Relaxed structures from a DFT study of P at the coincidence interface of Ru(0001) with Ta-terminated WC-type TaN(0001)

They can include metastable forms and reference structures, such as a clean host or a free molecule. Learned potentials proposed many of the starting structures, and made any amorphous part.

A slab (N39PRu95Ta52), relaxed in r2SCAN with the first 42 atoms held:
187
Lattice="10.8172 0 0 -5.4086 9.368 0 0 0 34.49" pbc="T T F"
N 2.883 0.714 13.628
N 8.751 2.142 13.628
N 0.848 2.871 13.631
N 4.58 6.51 13.628
N -3.352 7.194 13.631
N 2.492 8.67 13.631
N 5.404 9.367 13.605
N 5.805 1.44 13.663
N 3.747 3.616 13.663
N 6.661 4.31 13.663
N -1.231 5.018 13.668
N 1.672 5.795 13.668
N -0.453 7.921 13.668
Ta 4.495 0.215 15.116
Ta 7.492 1 15.118
Ta -0.374 1.65 15.082
Ta 2.523 2.375 15.118
Ta 5.404 3.122 15.115
Ta 8.376 3.787 15.116
Ta 0.52 4.523 15.118
Ta 3.342 5.363 15.116
Ta 6.198 5.991 15.118
Ta -1.757 6.651 15.118
Ta 1.225 7.56 15.118
Ta 4.16 8.221 15.082
Ta -3.798 8.863 15.082
Ru 4.09 2.314 17.349
Ru 6.762 2.387 17.349
Ru 5.362 4.665 17.349
Ru 2.726 0.024 17.378
Ru 1.235 2.34 17.374
Ru 9.427 2.351 17.378
Ru 2.607 4.584 17.386
Ru -2.748 4.813 17.386
Ru 4.06 6.991 17.378
Ru -4.005 7.124 17.374
Ru 0.128 9.337 17.386
Ru 2.757 9.27 17.374
Ru 5.404 9.367 17.368
Ru -0.106 4.707 17.526
Ru 1.378 6.925 17.526
Ru -1.285 7.102 17.526
Ta 4.573 0.239 6.505
Ta 7.483 0.96 6.504
Ta -0.42 1.682 6.5
Ta 2.493 2.402 6.504
Ta 5.405 3.122 6.507
Ta 8.317 3.843 6.505
Ta 0.412 4.564 6.506
Ta 3.324 5.283 6.505
Ta 6.237 6.003 6.504
Ta -1.667 6.724 6.506
Ta 1.243 7.445 6.506
Ta 4.156 8.165 6.5
Ta -3.747 8.886 6.5
N 10.813 -0.001 7.963
N 2.909 0.721 7.968
N 5.819 1.441 7.972
N 8.732 2.162 7.968
N 0.829 2.884 7.968
N 3.742 3.603 7.972
N 6.653 4.322 7.972
N -1.252 5.043 7.972
N 1.66 5.765 7.972
N 4.573 6.484 7.968
N -3.331 7.203 7.968
N -0.421 7.926 7.972
N 2.49 8.647 7.968
Ta 4.571 0.24 9.365
Ta 7.483 0.96 9.362
Ta -0.419 1.681 9.356
Ta 2.493 2.403 9.362
Ta 5.405 3.122 9.367
Ta 8.318 3.841 9.365
Ta 0.413 4.564 9.366
Ta 3.325 5.285 9.365
Ta 6.238 6.003 9.362
Ta -1.668 6.723 9.366
Ta 1.242 7.446 9.366
Ta 4.156 8.167 9.356
Ta -3.748 8.886 9.356
N 10.813 -0.001 10.786
N 2.908 0.721 10.797
N 5.817 1.44 10.806
N 8.732 2.16 10.797
N 0.832 2.886 10.798
N 3.742 3.606 10.806
N 6.655 4.32 10.806
N -1.249 5.042 10.807
N 1.66 5.768 10.807
N 4.574 6.484 10.797
N -3.33 7.2 10.798
N -0.423 7.924 10.807
N 2.486 8.648 10.798
Ta 4.564 0.237 12.241
Ta 7.479 0.96 12.236
Ta -0.416 1.681 12.221
Ta 2.495 2.406 12.236
Ta 5.404 3.122 12.245
Ta 8.323 3.837 12.241
Ta 0.42 4.567 12.245
Ta 3.326 5.293 12.241
Ta 6.24 6 12.236
Ta -1.669 6.717 12.245
Ta 1.237 7.451 12.246
Ta 4.154 8.169 12.221
Ta -3.75 8.883 12.221
Ru 1.351 0.783 19.501
Ru 4.093 0.776 19.528
Ru 6.78 0.8 19.537
Ru 9.454 0.784 19.499
Ru -0.03 3.121 19.548
Ru 2.703 3.092 19.535
Ru 5.403 3.125 19.516
Ru 8.09 3.162 19.525
Ru 4.026 5.428 19.524
Ru 6.725 5.474 19.534
Ru -2.698 7.83 19.547
Ru 2.711 7.789 19.548
Ru 5.403 7.803 19.513
Ru 1.34 5.42 19.597
Ru -1.393 5.492 19.597
Ru 0.035 7.824 19.596
Ru 2.703 0.01 21.647
Ru 8.117 0.001 21.647
Ru 10.81 0.001 21.616
Ru 1.343 2.335 21.64
Ru 4.055 2.338 21.643
Ru 6.755 2.348 21.643
Ru 9.446 2.341 21.64
Ru 5.397 4.682 21.648
Ru 4.057 7.017 21.636
Ru 6.751 7.033 21.636
Ru 5.415 0.015 21.655
Ru -0.018 4.677 21.68
Ru 2.705 4.662 21.651
Ru 8.087 4.685 21.652
Ru -1.355 7.04 21.677
Ru 1.356 7.019 21.676
Ru 1.347 0.782 23.788
Ru 4.046 0.778 23.808
Ru 6.762 0.78 23.81
Ru 9.456 0.785 23.788
Ru -0.01 3.117 23.809
Ru 2.693 3.121 23.805
Ru 5.4 3.13 23.799
Ru 8.106 3.127 23.803
Ru -1.366 5.466 23.813
Ru 1.348 5.462 23.812
Ru 4.046 5.46 23.794
Ru 6.75 5.464 23.796
Ru -2.711 7.814 23.793
Ru -0.006 7.81 23.804
Ru 2.697 7.811 23.793
Ru 5.4 7.81 23.802
Ru 2.698 0.003 25.945
Ru 5.399 0.005 25.941
Ru 8.105 0.001 25.945
Ru 10.809 0.004 25.913
Ru 1.344 2.337 25.948
Ru 4.051 2.342 25.941
Ru 6.747 2.342 25.94
Ru -0.009 4.683 25.945
Ru 5.401 4.681 25.944
Ru 4.049 7.025 25.913
Ru 6.754 7.027 25.912
Ru 9.452 2.337 25.951
Ru 2.703 4.684 25.95
Ru 8.097 4.684 25.951
Ru -1.364 7.032 25.953
Ru 1.346 7.031 25.954
P 5.404 7.812 27.864
Ru 1.35 0.814 27.998
Ru 4.053 0.787 27.994
Ru 6.747 0.783 27.993
Ru 9.45 0.814 28
Ru -0.008 3.12 27.987
Ru 2.702 3.122 27.983
Ru 5.398 3.12 27.994
Ru 8.094 3.12 27.983
Ru 4.024 5.443 27.999
Ru 6.778 5.442 28.002
Ru -1.367 5.469 27.987
Ru 1.347 5.464 27.988
Ru -2.682 7.797 27.998
Ru -0.006 7.816 27.98
Ru 2.667 7.795 27.997
